Relaxed structures from a DFT study of SiH3 adsorbed on Si-terminated IrSi(011) (axes b < a < c)

They can include metastable forms and reference structures, such as a clean host or a free molecule. Learned potentials proposed many of the starting structures, and made any amorphous part.

A slab (H3Ir48Si49), relaxed in rev-vdW-DF2 with the first 48 atoms held:
100
Lattice="13.176 0 0 -5.5698 11.9409 0 0 0 22.5" pbc="T T F"
Si 6.923 2.416 6
Si -0.296 2.818 6
Si 2.237 5.401 6
Si 8.194 5.803 6
Si -2.449 8.386 6
Si 3.507 8.788 6
Si 6.04 11.371 6
Si -1.179 11.774 6
Ir 0.398 0.6 6.788
Ir 4.62 2.107 6.788
Ir 8.888 3.585 6.788
Ir -0.066 5.092 6.788
Ir 4.201 6.571 6.788
Ir 8.423 8.078 6.788
Ir -0.485 9.556 6.788
Ir 3.737 11.063 6.788
Ir 6.696 0.194 7.05
Ir 10.963 1.672 7.05
Ir 2.009 3.179 7.05
Ir 6.277 4.657 7.05
Ir -2.677 6.164 7.05
Ir 1.59 7.643 7.05
Ir 5.812 9.15 7.05
Ir -3.096 10.628 7.05
Si 2.703 0.961 7.837
Si 8.66 1.364 7.837
Si 11.193 3.947 7.837
Si 3.973 4.349 7.837
Si 6.506 6.932 7.837
Si -0.713 7.334 7.837
Si 1.82 9.917 7.837
Si 7.777 10.319 7.837
Si 12.434 0.724 8.916
Si 5.215 1.126 8.916
Si 7.747 3.709 8.916
Si 0.528 4.111 8.916
Si 3.061 6.694 8.916
Si 9.018 7.096 8.916
Si -1.625 9.68 8.916
Si 4.331 10.082 8.916
Ir 10.131 0.415 9.704
Ir 1.222 1.894 9.704
Ir 5.444 3.401 9.704
Ir 9.712 4.879 9.704
Ir 0.758 6.386 9.704
Ir 5.025 7.864 9.704
Ir -3.929 9.371 9.704
Ir 0.339 10.849 9.704
Ir 7.528 1.504 9.914
Ir -1.387 2.978 9.909
Ir 2.836 4.487 9.904
Ir -1.844 7.477 9.914
Ir 2.429 8.951 9.918
Ir 6.639 10.457 9.913
Ir -2.257 11.934 9.917
Ir 7.106 5.96 9.962
Si 3.518 2.273 10.728
Si -1.164 5.252 10.741
Si 4.801 5.651 10.724
Si 7.313 8.258 10.743
Si 0.14 8.621 10.747
Si 2.634 11.23 10.746
Si -4.55 11.607 10.745
Si 9.468 2.668 10.815
Si 0.102 2.142 11.869
Si 6.197 2.51 11.858
Si 8.623 5.123 11.873
Si 1.479 5.505 11.877
Si 3.941 8.133 11.878
Si -3.214 8.483 11.881
Si -0.75 11.101 11.877
Si 5.273 11.465 11.871
Ir 6.87 0.309 12.588
Ir 10.97 1.873 12.587
Ir 2.158 3.273 12.568
Ir -2.508 6.26 12.583
Ir 1.641 7.832 12.606
Ir 5.982 9.267 12.615
Ir -3.058 10.819 12.6
Ir 6.354 4.806 12.74
Ir 4.217 1.355 12.784
Ir -0.462 4.34 12.809
Ir 3.729 5.874 12.811
Ir 8.014 7.324 12.782
Ir -0.974 8.861 12.815
Ir 3.324 10.308 12.817
Ir 7.503 11.844 12.804
Ir 8.404 2.912 13.162
Si 9.145 0.625 13.426
Si 1.873 1.068 13.407
Si 4.376 3.627 13.364
Si -0.248 6.626 13.403
Si 5.675 7.072 13.428
Si 8.242 9.602 13.414
Si 0.998 10.027 13.432
Si 10.438 4.068 13.456
H 8.082 2.579 14.819
Si 7.03 4.016 14.863
H 6.006 3.264 15.668
H 7.73 4.941 15.803

A slab (H3Ir48Si49), relaxed in rev-vdW-DF2 with the first 48 atoms held:
100
Lattice="13.176 0 0 -5.5698 11.9409 0 0 0 22.5" pbc="T T F"
Si 6.923 2.416 6
Si -0.296 2.818 6
Si 2.237 5.401 6
Si 8.194 5.803 6
Si -2.449 8.386 6
Si 3.507 8.788 6
Si 6.04 11.371 6
Si -1.179 11.774 6
Ir 0.398 0.6 6.788
Ir 4.62 2.107 6.788
Ir 8.888 3.585 6.788
Ir -0.066 5.092 6.788
Ir 4.201 6.571 6.788
Ir 8.423 8.078 6.788
Ir -0.485 9.556 6.788
Ir 3.737 11.063 6.788
Ir 6.696 0.194 7.05
Ir 10.963 1.672 7.05
Ir 2.009 3.179 7.05
Ir 6.277 4.657 7.05
Ir -2.677 6.164 7.05
Ir 1.59 7.643 7.05
Ir 5.812 9.15 7.05
Ir -3.096 10.628 7.05
Si 2.703 0.961 7.837
Si 8.66 1.364 7.837
Si 11.193 3.947 7.837
Si 3.973 4.349 7.837
Si 6.506 6.932 7.837
Si -0.713 7.334 7.837
Si 1.82 9.917 7.837
Si 7.777 10.319 7.837
Si 12.434 0.724 8.916
Si 5.215 1.126 8.916
Si 7.747 3.709 8.916
Si 0.528 4.111 8.916
Si 3.061 6.694 8.916
Si 9.018 7.096 8.916
Si -1.625 9.68 8.916
Si 4.331 10.082 8.916
Ir 10.131 0.415 9.704
Ir 1.222 1.894 9.704
Ir 5.444 3.401 9.704
Ir 9.712 4.879 9.704
Ir 0.758 6.386 9.704
Ir 5.025 7.864 9.704
Ir -3.929 9.371 9.704
Ir 0.339 10.849 9.704
Ir 7.516 1.499 9.914
Ir -1.38 2.965 9.903
Ir 7.122 5.963 9.902
Ir -1.861 7.462 9.892
Ir 6.638 10.456 9.912
Ir -2.258 11.934 9.912
Ir 2.862 4.52 9.963
Ir 2.414 8.939 9.953
Si 3.502 2.274 10.744
Si 9.501 2.649 10.738
Si -1.17 5.251 10.719
Si 4.848 5.649 10.692
Si 7.318 8.244 10.736
Si 0.109 8.619 10.709
Si 2.616 11.237 10.737
Si -4.554 11.604 10.729
Si 3.884 8.089 11.85
Si 0.09 2.109 11.879
Si 6.116 2.459 11.882
Si 8.566 5.096 11.881
Si 1.374 5.479 11.902
Si -3.242 8.438 11.87
Si -0.781 11.068 11.879
Si 5.236 11.426 11.882
Ir 6.235 4.811 12.53
Ir -2.54 6.218 12.512
Ir 6.826 0.259 12.611
Ir 10.953 1.825 12.575
Ir 2.129 3.241 12.587
Ir 5.941 9.203 12.584
Ir -3.087 10.771 12.559
Ir 4.175 1.313 12.796
Ir 8.35 2.865 12.788
Ir -0.52 4.297 12.751
Ir 7.989 7.292 12.788
Ir 1.62 7.743 12.751
Ir -0.998 8.786 12.759
Ir 3.29 10.275 12.771
Ir 7.476 11.8 12.782
Ir 3.64 5.801 12.875
Si 9.084 0.612 13.408
Si 1.84 1.024 13.406
Si 4.388 3.577 13.439
Si 10.335 4.029 13.414
Si 5.666 6.989 13.385
Si 8.206 9.572 13.403
Si 0.938 9.988 13.418
Si -0.37 6.562 13.68
Si 2.717 7.049 14.706
H -0.359 6.486 15.179
H 3.595 8.037 15.413
H 2.061 6.196 15.747

A slab (H3Ir48Si49), relaxed in rev-vdW-DF2 with the first 48 atoms held:
100
Lattice="13.176 0 0 -5.5698 11.9409 0 0 0 22.5" pbc="T T F"
Si 6.923 2.416 6
Si -0.296 2.818 6
Si 2.237 5.401 6
Si 8.194 5.803 6
Si -2.449 8.386 6
Si 3.507 8.788 6
Si 6.04 11.371 6
Si -1.179 11.774 6
Ir 0.398 0.6 6.788
Ir 4.62 2.107 6.788
Ir 8.888 3.585 6.788
Ir -0.066 5.092 6.788
Ir 4.201 6.571 6.788
Ir 8.423 8.078 6.788
Ir -0.485 9.556 6.788
Ir 3.737 11.063 6.788
Ir 6.696 0.194 7.05
Ir 10.963 1.672 7.05
Ir 2.009 3.179 7.05
Ir 6.277 4.657 7.05
Ir -2.677 6.164 7.05
Ir 1.59 7.643 7.05
Ir 5.812 9.15 7.05
Ir -3.096 10.628 7.05
Si 2.703 0.961 7.837
Si 8.66 1.364 7.837
Si 11.193 3.947 7.837
Si 3.973 4.349 7.837
Si 6.506 6.932 7.837
Si -0.713 7.334 7.837
Si 1.82 9.917 7.837
Si 7.777 10.319 7.837
Si 12.434 0.724 8.916
Si 5.215 1.126 8.916
Si 7.747 3.709 8.916
Si 0.528 4.111 8.916
Si 3.061 6.694 8.916
Si 9.018 7.096 8.916
Si -1.625 9.68 8.916
Si 4.331 10.082 8.916
Ir 10.131 0.415 9.704
Ir 1.222 1.894 9.704
Ir 5.444 3.401 9.704
Ir 9.712 4.879 9.704
Ir 0.758 6.386 9.704
Ir 5.025 7.864 9.704
Ir -3.929 9.371 9.704
Ir 0.339 10.849 9.704
Ir -1.367 2.978 9.902
Ir 2.826 4.477 9.892
Ir -1.851 7.471 9.912
Ir 2.428 8.949 9.912
Ir 6.633 10.455 9.914
Ir -2.264 11.921 9.903
Ir 7.549 1.536 9.963
Ir 7.1 5.954 9.954
Si 3.517 2.266 10.719
Si 9.535 2.664 10.693
Si -1.171 5.259 10.737
Si 4.795 5.634 10.71
Si 7.303 8.253 10.738
Si 0.132 8.619 10.73
Si 2.619 11.23 10.745
Si -4.558 11.605 10.739
Si 0.079 2.114 11.882
Si 6.061 2.498 11.903
Si 8.572 5.107 11.85
Si 1.447 5.456 11.87
Si 3.908 8.086 11.879
Si -3.252 8.444 11.882
Si -0.791 11.068 11.88
Si 5.235 11.418 11.882
Ir 10.924 1.829 12.532
Ir 2.149 3.236 12.513
Ir 6.817 0.26 12.589
Ir -2.546 6.221 12.584
Ir 1.602 7.789 12.561
Ir 5.944 9.219 12.614
Ir -3.104 10.784 12.577
Ir 4.169 1.315 12.753
Ir -0.497 4.31 12.79
Ir 6.309 4.761 12.753
Ir 3.691 5.805 12.761
Ir 7.978 7.293 12.772
Ir -1.012 8.819 12.784
Ir 3.294 10.272 12.798
Ir 7.469 11.824 12.79
Ir 8.329 2.819 12.875
Si 9.076 0.596 13.44
Si 1.847 1.047 13.414
Si 10.355 4.007 13.386
Si -0.282 6.59 13.403
Si 5.627 7.005 13.419
Si 8.204 9.571 13.408
Si 0.959 9.984 13.407
Si 4.319 3.579 13.682
Si 7.406 4.071 14.707
H 4.328 3.504 15.182
H 8.283 5.06 15.414
H 6.755 3.214 15.748

A slab (H3Ir48Si49), relaxed in rev-vdW-DF2 with the first 48 atoms held:
100
Lattice="13.176 0 0 -5.5698 11.9409 0 0 0 22.5" pbc="T T F"
Si 6.923 2.416 6
Si -0.296 2.818 6
Si 2.237 5.401 6
Si 8.194 5.803 6
Si -2.449 8.386 6
Si 3.507 8.788 6
Si 6.04 11.371 6
Si -1.179 11.774 6
Ir 0.398 0.6 6.788
Ir 4.62 2.107 6.788
Ir 8.888 3.585 6.788
Ir -0.066 5.092 6.788
Ir 4.201 6.571 6.788
Ir 8.423 8.078 6.788
Ir -0.485 9.556 6.788
Ir 3.737 11.063 6.788
Ir 6.696 0.194 7.05
Ir 10.963 1.672 7.05
Ir 2.009 3.179 7.05
Ir 6.277 4.657 7.05
Ir -2.677 6.164 7.05
Ir 1.59 7.643 7.05
Ir 5.812 9.15 7.05
Ir -3.096 10.628 7.05
Si 2.703 0.961 7.837
Si 8.66 1.364 7.837
Si 11.193 3.947 7.837
Si 3.973 4.349 7.837
Si 6.506 6.932 7.837
Si -0.713 7.334 7.837
Si 1.82 9.917 7.837
Si 7.777 10.319 7.837
Si 12.434 0.724 8.916
Si 5.215 1.126 8.916
Si 7.747 3.709 8.916
Si 0.528 4.111 8.916
Si 3.061 6.694 8.916
Si 9.018 7.096 8.916
Si -1.625 9.68 8.916
Si 4.331 10.082 8.916
Ir 10.131 0.415 9.704
Ir 1.222 1.894 9.704
Ir 5.444 3.401 9.704
Ir 9.712 4.879 9.704
Ir 0.758 6.386 9.704
Ir 5.025 7.864 9.704
Ir -3.929 9.371 9.704
Ir 0.339 10.849 9.704
Ir 7.524 1.503 9.917
Ir -1.378 2.974 9.909
Ir 2.837 4.487 9.91
Ir 7.116 5.969 9.92
Ir 2.431 8.946 9.911
Ir 6.642 10.458 9.912
Ir -2.259 11.932 9.912
Ir -1.85 7.468 9.952
Si 3.514 2.271 10.739
Si 9.505 2.65 10.734
Si -1.151 5.248 10.721
Si 4.815 5.637 10.744
Si 0.16 8.613 10.721
Si 2.627 11.229 10.746
Si -4.555 11.608 10.745
Si 7.31 8.245 10.75
Si 0.11 2.135 11.88
Si 6.134 2.494 11.883
Si 8.589 5.134 11.878
Si 1.452 5.489 11.877
Si 3.91 8.109 11.881
Si -3.257 8.478 11.855
Si -0.771 11.104 11.884
Si 5.254 11.44 11.882
Ir 6.843 0.283 12.6
Ir 10.981 1.833 12.578
Ir 2.152 3.276 12.579
Ir 6.29 4.832 12.588
Ir 1.606 7.816 12.592
Ir 5.963 9.236 12.595
Ir -3.079 10.806 12.586
Ir -2.567 6.289 12.699
Ir -1.007 8.839 12.732
Ir 4.191 1.349 12.804
Ir 8.376 2.877 12.796
Ir -0.496 4.345 12.783
Ir 3.685 5.864 12.809
Ir 7.989 7.323 12.835
Ir 3.308 10.296 12.8
Ir 7.492 11.836 12.808
Si 9.099 0.632 13.408
Si 1.862 1.058 13.416
Si 4.408 3.628 13.415
Si 10.364 4.007 13.374
Si 5.657 7.024 13.425
Si 8.215 9.608 13.427
Si 0.959 9.997 13.417
Si -0.225 6.606 13.523
Si -2.378 6.866 14.945
H -0.707 6.714 15.177
H -2.562 8.252 15.468
H -2.73 5.885 16.024

A slab (H3Ir48Si49), relaxed in rev-vdW-DF2 with the first 48 atoms held:
100
Lattice="13.176 0 0 -5.5698 11.9409 0 0 0 22.5" pbc="T T F"
Si 6.923 2.416 6
Si -0.296 2.818 6
Si 2.237 5.401 6
Si 8.194 5.803 6
Si -2.449 8.386 6
Si 3.507 8.788 6
Si 6.04 11.371 6
Si -1.179 11.774 6
Ir 0.398 0.6 6.788
Ir 4.62 2.107 6.788
Ir 8.888 3.585 6.788
Ir -0.066 5.092 6.788
Ir 4.201 6.571 6.788
Ir 8.423 8.078 6.788
Ir -0.485 9.556 6.788
Ir 3.737 11.063 6.788
Ir 6.696 0.194 7.05
Ir 10.963 1.672 7.05
Ir 2.009 3.179 7.05
Ir 6.277 4.657 7.05
Ir -2.677 6.164 7.05
Ir 1.59 7.643 7.05
Ir 5.812 9.15 7.05
Ir -3.096 10.628 7.05
Si 2.703 0.961 7.837
Si 8.66 1.364 7.837
Si 11.193 3.947 7.837
Si 3.973 4.349 7.837
Si 6.506 6.932 7.837
Si -0.713 7.334 7.837
Si 1.82 9.917 7.837
Si 7.777 10.319 7.837
Si 12.434 0.724 8.916
Si 5.215 1.126 8.916
Si 7.747 3.709 8.916
Si 0.528 4.111 8.916
Si 3.061 6.694 8.916
Si 9.018 7.096 8.916
Si -1.625 9.68 8.916
Si 4.331 10.082 8.916
Ir 10.131 0.415 9.704
Ir 1.222 1.894 9.704
Ir 5.444 3.401 9.704
Ir 9.712 4.879 9.704
Ir 0.758 6.386 9.704
Ir 5.025 7.864 9.704
Ir -3.929 9.371 9.704
Ir 0.339 10.849 9.704
Ir 7.527 1.507 9.918
Ir -1.378 2.98 9.913
Ir 7.112 5.96 9.913
Ir -1.843 7.465 9.909
Ir 2.428 8.953 9.914
Ir 6.641 10.462 9.917
Ir -2.261 11.93 9.903
Ir 2.839 4.481 9.963
Si 3.534 2.262 10.724
Si 9.506 2.657 10.745
Si 4.835 5.64 10.743
Si 7.314 8.246 10.745
Si 0.124 8.629 10.74
Si 2.626 11.234 10.748
Si -4.554 11.612 10.727
Si -1.144 5.231 10.816
Si 0.098 2.2 11.857
Si 6.148 2.532 11.879
Si 8.604 5.148 11.871
Si 1.44 5.503 11.874
Si 3.92 8.137 11.881
Si -3.229 8.461 11.87
Si -0.764 11.132 11.877
Si 5.25 11.476 11.878
Ir 6.847 0.322 12.607
Ir 10.995 1.88 12.588
Ir 6.312 4.862 12.615
Ir -2.497 6.257 12.588
Ir 1.606 7.838 12.581
Ir 5.97 9.265 12.601
Ir -3.072 10.803 12.568
Ir 2.112 3.313 12.742
Ir 4.19 1.386 12.812
Ir 8.38 2.893 12.816
Ir 3.692 5.881 12.781
Ir 8.005 7.329 12.805
Ir -0.999 8.88 12.809
Ir 3.315 10.328 12.816
Ir 7.495 11.857 12.783
Ir -0.471 4.371 13.163
Si 9.108 0.667 13.432
Si 1.88 1.022 13.363
Si 4.453 3.656 13.429
Si 10.32 4.075 13.425
Si 5.66 7.051 13.414
Si 8.225 9.612 13.407
Si 0.982 10.04 13.403
Si -0.283 6.703 13.456
H -0.637 3.941 14.822
Si 1.108 3.589 14.864
H 0.855 2.342 15.667
H 1.651 4.612 15.807
